Relaxed structures from a DFT study of Mn on Ga's site at the Ga core of the 90° Shockley partial in GaAs (F-43m)

They can include metastable forms and reference structures, such as a clean host or a free molecule. Learned potentials proposed many of the starting structures, and made any amorphous part.

The defect in the dipole's cell (As288Ga287Mn, charge +1, net moment 5 μB), relaxed in r2SCAN:
576
Lattice="19.6274 -19.6999 0.0151 21.968 19.6999 -0.0305 0 0 16.0337" pbc="T T T"
As 20.437 -16.819 0.023
Ga 22.72 -15.973 0.02
As 15.681 -13.537 0.018
As 22.619 -13.522 0.017
Ga 18 -12.711 0.018
Ga 24.895 -12.654 0.01
As 10.984 -10.259 0.028
As 17.971 -10.252 0.011
As 24.876 -10.214 0.003
Ga 13.32 -9.431 0.005
Ga 20.288 -9.431 0.009
As 20.327 -6.973 0.002
As 27.203 -6.971 -0.002
Ga 29.51 -6.192 0.017
Ga 8.673 -6.052 0.023
Ga 22.641 -6.144 0
As 36.239 -3.796 -0.009
As 22.763 -3.685 -0.006
As 29.567 -3.735 0.01
As 8.68 -3.553 0.023
Ga 3.847 -2.863 0.03
Ga 1.129 0.427 0.039
As 35.446 2.823 0.008
As 21.115 2.871 -0.012
As 7.576 3.05 0.002
Ga 23.452 3.715 -0.011
Ga 37.759 3.707 -0.004
As 16.648 6.118 -0.003
As 30.597 6.105 0.034
As 23.574 6.172 -0.004
Ga 18.954 6.952 -0.007
Ga 25.909 6.991 0.003
Ga 32.936 6.953 0.005
As 12.135 9.415 -0.01
As 19.006 9.409 0.001
As 25.963 9.458 0.001
Ga 14.431 10.205 0.025
Ga 21.308 10.252 -0.005
Ga 28.296 10.292 0.016
As 21.289 12.712 -0.006
As 28.306 12.774 0.001
Ga 16.695 13.461 -0.008
Ga 23.596 13.543 -0.006
As 23.504 16.003 -0.012
Ga 18.862 16.796 -0.015
As 3.492 -0.407 0.103
Ga 7.788 0.651 0.11
Ga 30.579 3.62 0.086
As 14.41 12.644 0.068
Ga 31.88 -3.013 0.217
As 32.436 -0.624 0.728
As 34.731 -0.618 1.746
As 12.265 -3.629 1.925
As 28.788 -0.469 1.945
As 14.943 -0.398 1.918
Ga 24.308 0.432 1.926
Mn 10.201 0.489 1.891
As 16.987 -16.819 2.019
Ga 19.288 -15.981 2.026
As 19.17 -13.531 2.02
As 26.035 -13.447 2.014
Ga 14.472 -12.754 2.023
Ga 21.472 -12.705 2.021
As 14.47 -10.274 2.017
As 21.44 -10.252 2.011
As 28.303 -10.225 1.994
Ga 30.618 -9.496 2.002
Ga 9.818 -9.398 2.034
Ga 16.803 -9.441 2.018
Ga 23.738 -9.418 2.012
As 30.611 -7.071 2.007
As 16.846 -6.974 2.016
As 23.77 -6.969 2.003
As 9.842 -6.905 2.03
Ga 19.18 -6.154 2.008
Ga 26.075 -6.161 2
Ga 12.196 -6.096 1.971
As 19.303 -3.695 2.006
As 26.167 -3.706 1.994
As 5.092 -3.639 2.032
Ga 35.115 -3.037 2.01
Ga 21.637 -2.857 1.993
Ga 28.473 -2.926 2.011
Ga 14.656 -2.845 1.974
As 21.948 -0.408 1.972
Ga 17.315 0.403 1.952
Ga 39.287 0.431 1.979
As 17.645 2.848 1.982
As 4.231 2.907 2.02
As 10.821 2.932 1.993
As 24.617 2.878 1.981
Ga 34.154 3.57 2.013
Ga 13.108 3.716 1.99
Ga 19.968 3.688 1.983
Ga 26.994 3.673 1.994
Ga 6.461 3.829 2.034
As 20.1 6.144 1.995
As 27.079 6.143 2
As 34.099 6.069 2
As 13.225 6.162 1.995
Ga 15.529 6.945 2.002
Ga 29.429 6.943 2.042
Ga 22.415 6.986 1.996
Ga 8.699 7.051 1.964
As 15.567 9.39 2.021
As 22.472 9.447 2
As 29.463 9.432 2.019
Ga 17.858 10.222 2.004
Ga 24.791 10.28 2.001
As 17.835 12.675 2.006
As 24.787 12.746 1.998
Ga 20.122 13.516 1.997
Ga 27.113 13.588 2.004
As 20.021 15.972 1.987
Ga 22.304 16.813 1.987
As 21.98 19.271 1.995
Ga 32.898 -6.299 2.115
Ga 7.444 -2.798 2.055
Ga 4.678 0.479 2.077
As 31.704 2.773 2.139
As 32.862 -3.869 2.241
As 7.192 -0.314 2.26
Ga 31.033 0.399 2.453
As 11.638 -0.406 3.754
As 38.092 -0.433 3.922
Ga 27.638 0.41 3.898
Ga 35.703 0.413 3.884
As 20.44 -16.822 4.029
As 15.677 -13.55 4.022
As 22.615 -13.531 4.028
Ga 17.998 -12.721 4.022
Ga 24.897 -12.687 4.037
As 10.982 -10.269 4.033
As 17.974 -10.264 4.016
As 24.861 -10.248 4.019
Ga 27.157 -9.455 4.006
Ga 13.311 -9.411 4.017
Ga 20.29 -9.438 4.015
As 20.331 -6.982 4.006
As 27.16 -7.025 4.006
As 13.337 -6.928 4.004
Ga 29.472 -6.326 4.011
Ga 15.686 -6.118 4.014
Ga 22.642 -6.146 4.005
Ga 8.679 -6.029 4.043
As 29.465 -3.911 3.999
As 36.249 -3.77 4.032
As 22.759 -3.692 3.994
As 15.778 -3.649 4.017
Ga 3.824 -2.876 4.023
Ga 18.148 -2.854 4.001
Ga 25.073 -2.867 3.993
Ga 11.179 -2.794 3.98
As 3.496 -0.415 4.027
As 18.41 -0.403 3.998
As 25.336 -0.415 3.963
Ga 1.156 0.428 3.997
Ga 13.941 0.399 3.992
Ga 20.791 0.422 3.978
As 28.137 2.832 4.021
As 14.238 2.856 3.968
As 21.111 2.869 3.983
As 35.417 2.854 4
As 7.549 3.05 4.045
Ga 16.541 3.675 3.991
Ga 23.454 3.702 3.983
Ga 37.757 3.694 3.985
Ga 9.812 3.91 3.974
As 16.657 6.129 4.005
As 23.576 6.163 3.994
As 9.818 6.314 3.986
Ga 32.937 6.938 4.013
Ga 12.131 7.019 3.997
Ga 18.96 6.956 3.999
Ga 25.91 6.985 4
As 12.132 9.446 4.005
As 19.007 9.409 4.004
As 25.964 9.456 4.002
Ga 14.441 10.193 4.033
Ga 21.307 10.25 4.003
Ga 28.297 10.294 4.015
As 21.285 12.708 4
As 28.311 12.779 4.009
Ga 16.697 13.479 4.017
Ga 23.589 13.536 3.999
As 23.488 15.993 3.99
Ga 18.865 16.815 3.984
Ga 22.721 -15.979 4.052
As 8.709 -3.523 4.062
Ga 30.562 3.611 4.133
As 30.59 6.097 4.075
As 14.43 12.623 4.076
Ga 31.675 -3.039 4.244
Ga 8.12 0.692 4.41
As 31.155 -0.635 4.772
Ga 10.351 0.611 5.498
As 28.847 -0.615 5.758
As 34.788 -0.482 5.932
Ga 39.272 0.417 5.933
As 10.912 2.97 5.929
As 16.963 -16.831 6.023
Ga 19.271 -15.998 6.033
As 19.161 -13.544 6.029
Ga 14.509 -12.715 6.027
Ga 21.464 -12.716 6.033
As 14.49 -10.251 6.016
As 21.432 -10.262 6.022
As 28.299 -10.22 6.02
Ga 30.613 -9.478 6.029
Ga 9.816 -9.409 6.038
Ga 16.818 -9.43 6.015
Ga 23.729 -9.427 6.021
As 16.86 -6.97 6.002
As 23.757 -6.98 6.013
As 30.61 -7.048 6.037
As 9.833 -6.92 6.044
Ga 26.061 -6.187 6.011
Ga 12.183 -6.088 6.028
Ga 19.19 -6.15 6.005
As 5.012 -3.702 6.031
As 19.315 -3.693 5.99
As 26.129 -3.743 6.006
As 12.24 -3.608 6.04
Ga 28.429 -3.02 5.983
Ga 21.646 -2.856 5.995
Ga 35.091 -2.946 6.02
Ga 7.317 -2.824 6.037
Ga 14.637 -2.794 6.044
As 21.94 -0.407 5.975
Ga 17.277 0.413 6.034
Ga 24.271 0.444 5.975
As 4.219 2.886 6.042
As 17.666 2.857 5.995
As 24.594 2.887 5.996
Ga 13.207 3.731 5.984
Ga 19.985 3.686 5.991
Ga 26.957 3.699 5.996
Ga 34.233 3.685 6.043
As 20.106 6.145 6.002
As 34.152 6.147 6.016
As 13.247 6.175 5.99
As 27.064 6.159 6.012
Ga 15.547 6.962 6.014
Ga 22.42 6.975 6
Ga 8.686 7.052 6.004
As 15.575 9.403 6.036
As 22.465 9.434 6.006
As 29.453 9.444 6.027
Ga 17.87 10.222 6.01
Ga 24.781 10.255 6.007
As 17.849 12.668 6.01
As 24.758 12.716 6.005
Ga 20.129 13.53 6.003
Ga 27.074 13.541 6.007
As 20.026 15.989 5.992
Ga 22.311 16.826 5.995
As 22.009 19.287 5.973
As 26.03 -13.476 6.052
Ga 32.907 -6.289 6.091
As 6.762 -0.406 6.13
As 14.879 -0.338 6.132
Ga 4.486 0.428 6.083
Ga 6.468 3.787 6.068
Ga 29.411 6.967 6.051
As 32.876 -3.854 6.172
As 31.904 2.823 6.154
Ga 32.557 0.443 6.462
As 10.164 -0.406 7.734
Ga 10.829 -2.798 7.936
As 25.484 -0.408 7.92
Ga 27.883 0.424 7.89
Ga 35.946 0.387 7.887
As 20.426 -16.827 8.043
As 15.682 -13.544 8.033
As 22.616 -13.531 8.039
Ga 18.001 -12.716 8.033
Ga 24.893 -12.661 8.041
As 10.981 -10.262 8.046
As 17.974 -10.258 8.022
As 24.874 -10.219 8.028
Ga 13.319 -9.437 8.023
Ga 20.289 -9.431 8.023
Ga 27.174 -9.406 8.019
As 13.366 -6.967 8.002
As 20.33 -6.972 8.013
As 27.201 -6.964 8.021
Ga 15.711 -6.151 8.008
Ga 29.511 -6.192 8.034
Ga 8.601 -6.127 8.046
Ga 22.642 -6.138 8.014
As 36.243 -3.794 8.007
As 15.839 -3.695 7.991
As 22.764 -3.679 8.003
As 29.568 -3.734 8.027
Ga 3.822 -2.866 8.048
Ga 18.193 -2.87 7.999
Ga 25.082 -2.85 8.002
As 18.517 -0.424 7.972
As 38.249 -0.437 7.975
Ga 20.836 0.425 7.974
As 35.446 2.821 8.025
As 7.62 2.886 8.026
As 21.12 2.873 7.999
As 28.17 2.862 7.979
As 14.346 3.003 8.002
Ga 23.453 3.711 8.002
Ga 37.759 3.701 8.012
Ga 9.859 3.793 7.958
Ga 16.628 3.753 8.004
As 30.594 6.103 8.05
As 9.829 6.225 7.981
As 16.703 6.187 8.017
As 23.569 6.165 8.01
Ga 32.934 6.949 8.022
Ga 12.131 6.99 7.995
Ga 18.996 6.993 8.01
Ga 25.901 6.976 8.018
As 12.133 9.419 8.005
As 19.023 9.439 8.018
As 25.944 9.437 8.018
Ga 14.432 10.209 8.041
Ga 21.321 10.265 8.011
Ga 28.271 10.255 8.033
As 21.289 12.721 8.01
As 28.252 12.721 8.02
Ga 16.698 13.465 8.008
Ga 23.592 13.543 8.011
As 23.488 15.999 8.005
Ga 18.868 16.798 8.002
Ga 22.708 -15.987 8.051
As 8.514 -3.668 8.054
As 3.47 -0.414 8.122
Ga 1.124 0.418 8.056
Ga 7.886 0.404 8.135
Ga 30.576 3.618 8.102
As 14.412 12.648 8.085
Ga 31.882 -3.013 8.233
Ga 13.863 0.619 8.236
As 32.439 -0.624 8.746
Ga 11.646 0.625 9.336
As 34.735 -0.618 9.763
As 12.258 -3.584 9.878
Ga 24.315 0.435 9.937
As 10.961 2.943 9.934
As 16.983 -16.823 10.039
Ga 19.282 -15.985 10.045
As 19.167 -13.534 10.038
As 26.04 -13.499 10.022
Ga 14.473 -12.762 10.038
Ga 21.468 -12.706 10.037
As 14.475 -10.285 10.028
As 21.437 -10.252 10.027
As 28.301 -10.237 10.011
Ga 30.614 -9.498 10.018
Ga 16.807 -9.449 10.027
Ga 23.733 -9.411 10.026
As 30.61 -7.072 10.024
As 16.855 -6.984 10.018
As 23.767 -6.961 10.019
As 9.838 -6.904 10.041
Ga 19.186 -6.156 10.018
Ga 26.071 -6.152 10.019
Ga 12.191 -6.068 9.966
As 19.319 -3.696 10.009
As 26.164 -3.698 10.011
Ga 35.117 -3.037 10.028
Ga 21.648 -2.851 10.005
Ga 28.471 -2.925 10.027
Ga 14.698 -2.822 9.973
As 28.781 -0.467 9.96
As 15.217 -0.409 9.995
As 21.963 -0.403 9.976
Ga 17.5 0.411 10.007
Ga 39.294 0.428 10.004
As 4.233 2.876 10.034
As 17.702 2.868 10.007
As 24.617 2.881 9.999
Ga 34.152 3.568 10.03
Ga 20.005 3.701 10.011
Ga 26.994 3.674 10.013
Ga 6.484 3.758 9.998
Ga 13.205 3.826 9.982
As 27.078 6.142 10.018
As 34.098 6.066 10.017
As 13.265 6.243 10.016
As 20.119 6.155 10.014
Ga 8.691 7.035 9.973
Ga 15.57 6.988 10.022
Ga 22.427 6.99 10.017
As 15.583 9.423 10.04
As 22.472 9.448 10.018
As 29.462 9.43 10.037
Ga 17.874 10.242 10.024
Ga 24.787 10.272 10.021
As 17.842 12.69 10.025
As 24.77 12.733 10.019
Ga 20.128 13.525 10.018
Ga 27.089 13.567 10.028
As 20.023 15.979 10.009
Ga 22.305 16.817 10.012
As 21.99 19.274 10.028
Ga 9.819 -9.398 10.054
Ga 32.898 -6.3 10.132
As 5.042 -3.67 10.057
Ga 7.36 -2.794 10.102
Ga 4.663 0.433 10.117
Ga 29.429 6.942 10.061
As 31.701 2.773 10.156
As 32.863 -3.869 10.258
As 7.044 -0.34 10.286
Ga 31.029 0.399 10.467
As 11.784 -0.363 11.633
Ga 11.223 -2.755 11.936
As 38.091 -0.432 11.943
Ga 27.635 0.411 11.917
Ga 35.703 0.413 11.902
Ga 9.838 3.834 11.946
As 20.439 -16.824 12.048
Ga 22.722 -15.985 12.046
As 15.676 -13.551 12.04
As 22.614 -13.535 12.041
Ga 17.997 -12.721 12.039
Ga 24.895 -12.691 12.023
As 10.984 -10.269 12.05
As 17.973 -10.264 12.032
As 24.86 -10.25 12.025
Ga 27.156 -9.456 12.018
Ga 13.314 -9.415 12.02
Ga 20.288 -9.436 12.03
As 20.33 -6.979 12.023
As 27.158 -7.025 12.021
As 13.347 -6.934 11.988
Ga 29.471 -6.326 12.028
Ga 15.701 -6.14 12.017
Ga 22.639 -6.141 12.022
As 29.463 -3.911 12.016
As 15.816 -3.68 11.999
As 22.758 -3.687 12.013
Ga 18.183 -2.863 12.01
Ga 25.071 -2.862 12.012
As 18.533 -0.418 12.044
As 25.332 -0.409 11.985
Ga 1.158 0.426 12.045
Ga 14.082 0.385 11.977
Ga 20.872 0.424 12.017
As 28.136 2.834 12.04
As 14.268 2.864 11.967
As 21.13 2.875 12.016
As 35.416 2.853 12.018
As 7.575 2.991 12.025
Ga 16.56 3.683 12.003
Ga 23.466 3.709 12.01
Ga 37.755 3.693 12.005
As 16.672 6.137 12.022
As 23.584 6.169 12.017
As 9.836 6.258 11.965
Ga 32.937 6.938 12.031
Ga 12.13 7.029 12.013
Ga 18.972 6.962 12.017
Ga 25.917 6.991 12.02
As 19.013 9.415 12.023
As 12.128 9.453 12.025
As 25.97 9.462 12.022
Ga 21.311 10.253 12.023
Ga 28.303 10.302 12.032
As 21.286 12.71 12.022
As 28.321 12.789 12.024
Ga 16.697 13.48 12.038
Ga 23.589 13.536 12.022
As 23.485 15.993 12.019
Ga 18.865 16.816 12.005
Ga 8.69 -6.006 12.052
As 36.249 -3.769 12.052
As 8.73 -3.493 12.059
Ga 3.82 -2.874 12.057
As 3.493 -0.415 12.085
As 30.59 6.098 12.094
Ga 14.441 10.196 12.053
As 14.429 12.624 12.096
Ga 30.561 3.612 12.152
Ga 31.674 -3.039 12.261
Ga 8.155 0.617 12.352
As 31.151 -0.635 12.787
Ga 10.423 0.608 13.387
As 28.845 -0.616 13.776
As 34.783 -0.482 13.948
As 10.894 2.972 13.94
As 16.964 -16.828 14.043
Ga 19.273 -15.994 14.048
As 19.16 -13.54 14.047
As 26.033 -13.455 14.041
Ga 14.509 -12.711 14.043
Ga 21.463 -12.713 14.043
As 21.43 -10.259 14.038
As 14.488 -10.246 14.028
As 28.305 -10.234 14.021
Ga 30.613 -9.476 14.049
Ga 16.818 -9.431 14.034
Ga 23.728 -9.428 14.03
As 16.86 -6.973 14.022
As 23.755 -6.98 14.028
As 9.852 -6.904 14.048
Ga 19.19 -6.154 14.026
Ga 26.059 -6.188 14.027
Ga 12.208 -6.102 14.01
As 19.317 -3.698 14.017
As 26.126 -3.743 14.024
As 12.297 -3.633 13.985
Ga 28.427 -3.02 14.001
Ga 14.685 -2.855 14.017
Ga 21.649 -2.858 14.02
Ga 35.088 -2.946 14.038
As 21.963 -0.41 14.028
Ga 17.362 0.408 14.039
Ga 24.286 0.446 14.012
Ga 39.264 0.419 13.959
As 4.23 2.894 14.044
As 17.654 2.855 14.019
As 24.602 2.89 14.022
Ga 13.183 3.731 13.959
Ga 19.98 3.689 14.019
Ga 26.962 3.703 14.018
Ga 6.466 3.819 14.003
As 20.105 6.145 14.023
As 34.153 6.148 14.033
As 13.244 6.174 14.002
As 27.069 6.165 14.032
Ga 8.702 7.033 13.983
Ga 15.543 6.956 14.026
Ga 22.421 6.98 14.022
As 22.471 9.439 14.025
As 29.46 9.454 14.045
Ga 17.868 10.217 14.028
Ga 24.79 10.266 14.027
As 17.848 12.664 14.029
As 24.776 12.728 14.024
Ga 20.127 13.527 14.023
Ga 27.097 13.561 14.026
As 20.024 15.987 14.014
Ga 22.309 16.825 14.019
As 21.997 19.285 14.004
Ga 9.822 -9.398 14.055
As 30.608 -7.047 14.055
Ga 32.905 -6.288 14.11
As 5.056 -3.678 14.052
Ga 7.385 -2.821 14.073
As 14.997 -0.409 14.069
Ga 4.534 0.443 14.118
Ga 34.233 3.686 14.06
Ga 29.415 6.975 14.071
As 15.573 9.398 14.054
As 32.874 -3.854 14.19
As 6.864 -0.388 14.183
As 31.904 2.823 14.171
Ga 32.553 0.442 14.477
As 11.159 -0.272 15.684
Ga 11.084 -2.729 15.946
Ga 27.889 0.423 15.912
Ga 35.938 0.389 15.903
Ga 27.18 -9.415 16.025
As 13.364 -6.962 16.017
Ga 15.71 -6.154 16.031
As 15.829 -3.699 16.023
Ga 18.183 -2.879 16.023
Ga 25.081 -2.854 16.023
As 18.491 -0.431 16.024
As 25.493 -0.412 15.951
As 38.237 -0.439 15.992
Ga 13.679 0.45 15.972
Ga 20.821 0.423 16.015
As 14.18 2.875 16.004
As 28.174 2.861 15.998
Ga 16.515 3.661 16.019
Ga 9.875 3.826 15.994
As 9.827 6.25 15.989
Ga 12.135 6.985 16.013
